Relaxed structures: Fd-3m Si(100) on C2/m Sc2Si2O7(110)

5 cells of Si(100) on 3 of Sc2Si2O7(110), with [001] along [1-10]; the film is strained by +4.1% and −3.0% in the plane and −0.4% along its normal. The learned potential PET-MAD placed the film on the substrate, for up to three pairs of terminations. DFT then relaxed up to 6 Å on each side of the interface, with the rest of the substrate held and the rest of the film rigid, and the same atoms of each slab alone.

The interface (H10O84Sc24Si109), relaxed in r2SCAN+rVV10:
227
Lattice="-0.7165 5.3045 0 -14.043 0 0 0 0 57.6" pbc="T T F"
O -9.759 2.594 6.865
O -5.078 2.594 6.865
O -0.397 2.594 6.865
O -11.416 0.288 7.1
O -6.735 0.288 7.1
O -2.054 0.288 7.1
Sc -13.016 3.838 7.537
Sc -8.335 3.838 7.537
Sc -3.654 3.838 7.537
Si -10.659 1.568 7.746
Si -5.978 1.568 7.746
Si -1.297 1.568 7.746
O -11.765 2.558 8.513
O -7.084 2.558 8.513
O -2.403 2.558 8.513
O -9.693 1.012 8.947
O -5.012 1.012 8.947
O -0.331 1.012 8.947
O -13.656 4.141 9.401
O -8.975 4.141 9.401
O -4.294 4.141 9.401
Si -13.829 0.021 10.092
Si -9.148 0.021 10.092
Si -4.467 0.021 10.092
Sc -12.247 2.886 10.531
Sc -7.566 2.886 10.531
Sc -2.885 2.886 10.531
O -11.127 4.656 10.873
O -6.446 4.656 10.873
O -1.765 4.656 10.873
O -12.912 0.978 11.042
O -8.231 0.978 11.042
O -3.55 0.978 11.042
O -10.85 2.13 12.023
O -6.169 2.13 12.023
O -1.488 2.13 12.023
O -13.383 3.803 12.024
O -8.702 3.803 12.024
O -4.021 3.803 12.024
Sc -11.512 0.199 12.455
Sc -6.831 0.199 12.455
Sc -2.15 0.199 12.455
Si -9.921 3.158 12.888
Si -5.24 3.158 12.888
Si -0.559 3.158 12.888
O -10.85 4.277 13.629
O -6.169 4.277 13.629
O -1.488 4.277 13.629
O -13.852 2.305 14.029
O -9.171 2.305 14.029
O -4.49 2.305 14.029
O -12.173 0.332 14.429
O -7.492 0.332 14.429
O -2.812 0.332 14.429
Si -13.102 1.452 15.169
Si -8.421 1.452 15.169
Si -3.74 1.452 15.169
Sc -11.512 4.41 15.603
Sc -6.831 4.41 15.603
Sc -2.15 4.41 15.603
O -9.64 0.806 16.033
O -4.959 0.806 16.033
O -0.278 0.806 16.033
O -12.174 2.479 16.034
O -7.492 2.479 16.034
O -2.812 2.479 16.034
O -10.133 3.63 17.111
O -5.452 3.63 17.111
O -0.771 3.63 17.111
O -12.667 5.303 17.112
O -7.986 5.303 17.112
O -3.305 5.303 17.112
Sc -10.795 1.7 17.543
Sc -6.114 1.7 17.543
Sc -1.433 1.7 17.543
Si -13.885 4.657 17.976
Si -9.204 4.657 17.976
Si -4.523 4.657 17.976
O -14.098 0.473 18.717
O -9.417 0.473 18.717
O -4.736 0.473 18.717
O -13.136 3.804 19.117
O -8.455 3.804 19.117
O -3.774 3.804 19.117
O -11.457 1.832 19.517
O -6.776 1.832 19.517
O -2.095 1.832 19.517
Si -12.386 2.951 20.257
Si -7.705 2.951 20.257
Si -3.024 2.951 20.257
Sc -10.079 0.605 20.691
Sc -5.397 0.605 20.691
Sc -0.717 0.605 20.691
O -13.614 2.284 21.087
O -4.228 2.303 21.135
O -6.745 3.937 21.131
O -11.472 3.981 21.139
O -2.07 3.955 21.122
O -8.891 2.328 21.173
O -9.413 5.14 21.942
O -4.742 5.134 22.075
O -11.181 1.576 22.156
O -14.012 5.139 22.168
O -1.814 1.394 22.329
O -6.494 1.366 22.386
Sc -10.005 3.25 22.619
Sc -0.68 3.204 22.571
Sc -5.321 3.195 22.673
Si -7.798 0.652 23.027
Si -12.361 0.865 23.019
Si -3.124 0.759 23.077
O -13.249 2.018 23.748
O -3.976 1.919 23.841
O -8.704 1.698 23.904
O -8.232 4.571 23.906
O -11.429 0.044 24.072
O -3.419 4.89 24.138
O -1.155 3.62 24.48
O -5.956 3.463 24.633
O -10.692 3.294 24.715
Si -7.18 4.381 25.154
Si -2.225 4.609 25.201
Si -11.69 4.459 25.327
O -6.082 0.553 25.57
Sc -13.941 2.322 25.627
O -0.943 0.684 25.738
Sc -9.422 2.076 25.71
Sc -4.821 2.006 25.794
O -12.934 3.983 26.157
O -9.958 0.095 26.279
O -8.01 3.499 26.307
O -2.778 3.687 26.447
Si -6.93 2.839 27.698
Si -12.341 1.574 27.85
Si -10.381 0.234 28.029
Si -3.834 0.602 27.955
Si -2.711 4.372 28.045
Si -0.056 0.297 29.001
Si -8.573 1.532 28.995
Si -11.712 3.476 29.123
Si -6.181 4.611 29.111
Si -3.188 2.423 29.298
Si -7.072 0.363 30.428
Si -1.492 1.424 30.519
Si -10.093 2.54 30.503
Si -13.301 4.549 30.476
Si -4.76 3.498 30.611
Si -11.333 0.878 31.772
Si -8.93 4.097 31.824
Si -3.474 5.123 31.811
Si -5.91 1.895 31.851
Si -14.413 2.994 31.859
Si -4.31 0.877 33.218
Si -12.88 1.938 33.218
Si -7.406 2.999 33.218
Si -1.932 4.06 33.218
Si -10.501 5.121 33.218
Si -14.07 0.347 34.53
Si -8.596 1.408 34.53
Si -3.122 2.469 34.53
Si -11.691 3.53 34.53
Si -6.217 4.591 34.53
Si -7.047 0.347 35.923
Si -1.573 1.408 35.923
Si -10.143 2.469 35.923
Si -4.669 3.53 35.923
Si -13.238 4.59 35.923
Si -11.333 0.878 37.235
Si -5.859 1.939 37.235
Si -14.428 3 37.235
Si -8.954 4.061 37.235
Si -3.48 5.121 37.235
Si -4.31 0.877 38.628
Si -12.88 1.938 38.628
Si -7.406 2.999 38.628
Si -1.932 4.06 38.628
Si -10.501 5.121 38.628
Si -14.07 0.347 39.941
Si -8.596 1.408 39.941
Si -3.122 2.469 39.941
Si -11.691 3.53 39.941
Si -6.217 4.591 39.941
Si -7.047 0.347 41.333
Si -1.573 1.408 41.333
Si -10.143 2.469 41.333
Si -4.669 3.53 41.333
Si -13.238 4.59 41.333
Si -11.333 0.878 42.646
Si -5.859 1.939 42.646
Si -14.428 3 42.646
Si -8.954 4.061 42.646
Si -3.48 5.121 42.646
Si -4.31 0.877 44.039
Si -12.88 1.938 44.039
Si -7.406 2.999 44.039
Si -1.932 4.06 44.039
Si -10.501 5.121 44.039
Si -14.071 0.349 45.349
Si -8.597 1.41 45.349
Si -3.123 2.471 45.349
Si -11.692 3.531 45.349
Si -6.218 4.592 45.349
Si -7.065 0.326 46.742
Si -1.591 1.386 46.742
Si -10.16 2.447 46.742
Si -4.686 3.508 46.742
Si -13.255 4.569 46.742
Si -11.352 0.857 48.052
Si -5.878 1.918 48.052
Si -0.404 2.978 48.052
Si -8.973 4.039 48.052
Si -3.499 5.1 48.052
Si -9.633 0.045 49.386
Si -4.159 1.106 49.386
Si -12.729 2.167 49.386
Si -7.255 3.228 49.386
Si -1.781 4.289 49.386
H -0.275 0.191 49.721
H -8.844 1.252 49.721
H -3.37 2.313 49.721
H -11.939 3.374 49.721
H -6.465 4.435 49.721
H -4.521 0.518 50.7
H -13.09 1.579 50.7
H -7.616 2.64 50.7
H -2.142 3.701 50.7
H -10.711 4.762 50.7

The strained slab of Fd-3m Si(100) alone (H10Si85), relaxed in r2SCAN+rVV10:
95
Lattice="-0.7165 5.3045 0 -14.043 0 0 0 0 36" pbc="T T F"
Si -4.851 1.172 6.578
Si -9.936 4.627 6.59
Si -1.403 3.632 6.795
Si -13.563 2.423 7.034
Si -6.689 2.401 7.166
Si -8.673 1.272 7.818
Si -3.188 2.416 7.804
Si -11.727 3.683 7.828
Si -0.071 0.314 7.87
Si -6.223 4.606 7.879
Si -10.175 2.478 9.192
Si -7.094 0.267 9.303
Si -1.662 1.356 9.254
Si -4.624 3.583 9.264
Si -13.248 4.663 9.308
Si -5.874 1.947 10.547
Si -0.429 2.995 10.548
Si -11.337 0.919 10.602
Si -9.018 4.023 10.601
Si -3.505 5.123 10.637
Si -4.341 0.878 11.984
Si -12.91 1.939 11.984
Si -7.436 3 11.984
Si -1.962 4.061 11.984
Si -10.531 5.122 11.984
Si -0.057 0.348 13.296
Si -8.626 1.409 13.296
Si -3.152 2.47 13.296
Si -11.721 3.531 13.296
Si -6.248 4.592 13.296
Si -7.078 0.347 14.689
Si -1.604 1.408 14.689
Si -10.173 2.469 14.689
Si -4.699 3.53 14.689
Si -13.268 4.591 14.689
Si -11.363 0.878 16.002
Si -5.889 1.939 16.002
Si -0.415 3 16.002
Si -8.985 4.061 16.002
Si -3.511 5.122 16.002
Si -4.341 0.878 17.395
Si -12.91 1.939 17.395
Si -7.436 3 17.395
Si -1.962 4.061 17.395
Si -10.531 5.122 17.395
Si -0.057 0.348 18.707
Si -8.626 1.409 18.707
Si -3.152 2.47 18.707
Si -11.721 3.531 18.707
Si -6.248 4.592 18.707
Si -7.078 0.347 20.1
Si -1.604 1.408 20.1
Si -10.173 2.469 20.1
Si -4.699 3.53 20.1
Si -13.268 4.591 20.1
Si -11.363 0.878 21.412
Si -5.889 1.939 21.412
Si -0.415 3 21.412
Si -8.985 4.061 21.412
Si -3.511 5.122 21.412
Si -4.341 0.878 22.805
Si -12.91 1.939 22.805
Si -7.436 3 22.805
Si -1.962 4.061 22.805
Si -10.531 5.122 22.805
Si -0.058 0.349 24.116
Si -8.627 1.41 24.116
Si -3.154 2.471 24.116
Si -11.723 3.532 24.116
Si -6.249 4.593 24.116
Si -7.096 0.326 25.509
Si -1.622 1.387 25.509
Si -10.191 2.448 25.509
Si -4.717 3.509 25.509
Si -13.286 4.57 25.509
Si -11.383 0.857 26.819
Si -5.909 1.918 26.819
Si -0.435 2.979 26.819
Si -9.004 4.04 26.819
Si -3.53 5.101 26.819
Si -9.664 0.046 28.152
Si -4.19 1.107 28.152
Si -12.759 2.167 28.152
Si -7.285 3.228 28.152
Si -1.811 4.289 28.152
H -0.305 0.192 28.488
H -8.874 1.253 28.488
H -3.401 2.314 28.488
H -11.97 3.375 28.488
H -6.496 4.436 28.488
H -4.551 0.519 29.466
H -13.12 1.58 29.466
H -7.647 2.641 29.466
H -2.173 3.702 29.466
H -10.742 4.763 29.466
